Relaxed crystal structures

CuInSiTe4 (I-4), relaxed in HSE06:
{"group": "I-4", "cell": {"a": 6.293, "c": 11.266}, "sites": [["Cu", "2a", 0, 0, 0], ["In", "2b", 0, 0, 0.5], ["Si", "2c", 0, 0.5, 0.25], ["Te", "8g", 0.2309, 0.2418, 0.1378]]}

CuIn5Te8 (C2), relaxed in HSE06:
{"group": "C2", "cell": {"a": 8.848, "b": 12.512, "c": 8.844, "beta": 90.01}, "sites": [["Cu", "2a", 0, 0, 0], ["In", "2a", 0, 0.4883, 0], ["In", "2b", 0, 0.0086, 0.5], ["In", "2b", 0, 0.498, 0.5], ["In", "4c", 0.2382, 0.2485, 0.7575], ["Te", "4c", 0.0195, 0.635, 0.7521], ["Te", "4c", 0.0231, 0.1266, 0.2353], ["Te", "4c", 0.2339, 0.8716, 0.9821], ["Te", "4c", 0.2475, 0.8621, 0.5228]]}

ZnInGaO4 (R3m), relaxed in HSE06:
{"group": "R3m", "cell": {"a": 3.311, "c": 25.789}, "sites": [["Zn", "3a", 0, 0, 0], ["In", "3a", 0, 0, 0.2156], ["Ga", "3a", 0, 0, 0.4319], ["O", "3a", 0, 0, 0.0981], ["O", "3a", 0, 0, 0.3556], ["O", "3a", 0, 0, 0.5076], ["O", "3a", 0, 0, 0.9232]]}
